Relaxed structures from a DFT study of interstitial N at the metastable form of the coincidence interface of Si-terminated NiSi2(111) with N-terminated TiN(111)

They can include metastable forms and reference structures, such as a clean host or a free molecule. Learned potentials proposed many of the starting structures, and made any amorphous part.

A slab (N49Ni36Si72Ti36), relaxed in r2SCAN with the first 45 atoms held:
193
Lattice="9.52 3.2978 0 -7.616 6.5957 0 0 0 37.06" pbc="T T F"
Ti 0.23 1.734 12.432
Ti 2.212 3.739 12.417
Ti -0.53 4.455 12.404
Ti -3.425 4.989 12.533
Ti -6.394 5.539 12.548
Ti -2.58 2.3 12.554
Ti 7.956 2.834 12.62
Ti 5.018 3.283 12.619
Ti 4.136 5.991 12.556
Ti 1.374 6.605 12.563
Ti -1.523 7.114 12.591
Ti -4.482 7.619 12.559
N 1.815 2.122 13.595
N -0.968 2.896 13.588
N 1.079 4.915 13.586
N 6.617 3.94 13.657
N -1.768 5.422 13.721
N 0.097 7.712 13.653
N -2.883 8.163 13.653
N 0.018 0.171 13.757
N -3.869 3.402 13.806
N 3.673 4.339 13.753
N -4.79 5.954 13.805
N 2.978 7.175 13.816
Si -5.063 4.414 14.689
Si 0.92 1.249 14.901
Si -1.271 4.122 14.89
Si 2.285 4.577 14.89
Si 6.45 4.294 15.331
Si 0.495 7.688 15.328
Si -3.096 7.839 15.33
Ni -3.22 3.271 15.869
Ni -4.995 6.576 15.873
Ni 2.54 6.683 15.871
Ni 0.652 3.313 16.087
Ni 8.339 3.252 16.106
Ni 4.474 3.402 16.109
Ni -1.339 6.583 16.13
Si -1.232 2.18 16.622
Si 2.574 2.246 16.631
Si 0.606 5.511 16.635
Si 6.363 2.216 16.683
Si -3.17 5.428 16.709
Si 4.391 5.565 16.71
Si 2.633 8.836 16.715
N 0.004 0.007 6.516
N 4.776 1.659 6.526
N 1.918 2.204 6.501
N -0.951 2.756 6.5
N -3.806 3.308 6.519
N 6.666 3.854 6.528
N 3.822 4.407 6.516
N 0.964 4.966 6.5
N -1.897 5.513 6.512
N -4.75 6.053 6.518
N 2.866 7.162 6.52
N 0.007 7.715 6.527
Ti 1.592 0.561 7.322
Ti -1.262 1.108 7.331
Ti 3.501 2.76 7.33
Ti 0.643 3.309 7.298
Ti -2.212 3.861 7.318
Ti -5.069 4.409 7.335
Ti 5.408 4.957 7.342
Ti 2.549 5.505 7.322
Ti -0.311 6.059 7.326
Ti -3.167 6.612 7.337
Ti 1.592 8.252 7.342
Ti 6.355 2.21 7.362
N 0.315 1.654 8.839
N 2.24 3.852 8.838
N -0.624 4.42 8.835
N -2.549 2.211 8.867
N 7.933 2.768 8.886
N 5.084 3.298 8.886
N -3.481 4.96 8.879
N -6.343 5.509 8.884
N 4.133 6.053 8.883
N 1.289 6.622 8.866
N -1.567 7.162 8.881
N -4.426 7.69 8.865
Ti 0.004 0.01 10.014
Ti 1.914 2.192 9.978
Ti -0.959 2.765 9.974
Ti -3.813 3.312 10.035
Ti 3.82 4.407 10.013
Ti 0.976 4.97 9.973
Ti -1.896 5.514 9.998
Ti -4.751 6.046 10.036
Ti 2.873 7.166 10.043
Ti 6.653 3.863 10.067
Ti 0.024 7.722 10.062
Ti -2.845 8.24 10.06
N 1.581 0.55 11.249
N 0.642 3.307 11.178
N -2.216 3.877 11.239
N 2.562 5.499 11.249
N 6.355 2.213 11.346
N 3.509 2.708 11.268
N -5.07 4.408 11.297
N 8.212 4.426 11.269
N 5.385 4.946 11.3
N -0.27 6.092 11.259
N -3.146 6.6 11.29
N 1.592 8.277 11.301
Si -3.194 3.296 18.175
Si -5.032 6.58 18.18
Si 2.566 6.648 18.18
Si 0.655 3.312 18.301
Si 8.318 3.312 18.314
Si 4.427 3.36 18.317
Si -1.277 6.56 18.33
Ni -1.291 2.224 19.021
Ni 2.567 2.167 19.032
Ni 6.354 2.213 19.017
Ni 0.687 5.542 19.03
Ni -3.183 5.462 19.075
Ni 4.436 5.551 19.088
Ni 2.595 8.81 19.082
Si 0.641 1.122 19.792
Si -1.238 4.413 19.781
Si 2.551 4.397 19.789
Si 6.347 4.418 19.798
Si -3.157 7.677 19.806
Si 0.661 7.725 19.802
Si -5.067 4.415 19.866
Si -1.259 2.212 21.352
Si 2.566 2.191 21.361
Si 6.351 2.209 21.36
Si -3.173 5.484 21.38
Si 0.666 5.528 21.354
Si 4.458 5.53 21.394
Si 2.564 8.804 21.387
Ni 0.647 1.117 22.126
Ni -1.231 4.42 22.102
Ni 2.557 4.396 22.12
Ni 6.369 4.406 22.136
Ni -3.158 7.673 22.145
Ni 0.634 7.724 22.137
Ni -5.075 4.419 22.208
Si -3.144 3.321 22.895
Si 0.648 3.308 22.898
Si 4.463 3.289 22.886
Si 8.277 3.315 22.939
Si -1.249 6.602 22.935
Si 2.529 6.606 22.913
Si -5.076 6.618 22.971
Si -1.242 4.419 24.449
Si 0.653 1.109 24.487
Si -5.084 4.434 24.52
Si 2.555 4.395 24.458
Si 6.384 4.404 24.467
Si -3.161 7.681 24.493
Si 0.635 7.722 24.485
Ni -3.14 3.339 25.186
Ni 0.649 3.306 25.206
Ni 4.476 3.284 25.175
Ni 2.512 6.608 25.214
Ni 8.292 3.314 25.269
Ni -5.087 6.621 25.321
Ni -1.251 6.594 25.261
Si 4.455 5.503 25.875
Si -1.279 2.211 26.027
Si 6.388 2.216 26.049
Si 2.583 2.231 26.075
Si -3.175 5.528 26.078
Si 0.646 5.489 26.078
Si 2.551 8.791 26.135
Si 0.601 3.223 27.5
Si -3.181 3.362 27.54
Si 4.538 3.295 27.552
Si 2.524 6.545 27.582
Si -1.271 6.57 27.634
Si 8.358 3.346 27.714
Si -5.125 6.717 27.799
Ni 4.473 5.495 28.047
Ni -1.402 2.281 28.289
Ni -1.192 8.783 28.322
Ni 2.665 2.383 28.351
Ni 0.655 5.425 28.387
Ni -3.188 5.552 28.363
Ni 2.614 8.648 28.424
Ni 0.65 1.18 28.864
Si -1.328 4.434 29.096
Si 6.263 4.44 29.139
Si 4.56 7.561 29.119
Si -3.118 7.765 29.085
Si 0.579 7.605 29.151
Si 2.738 4.548 29.269
Si 0.768 3.242 29.969
N 1.623 8.27 30.309
Si 4.55 5.558 30.513
Si -7.281 6.481 30.624
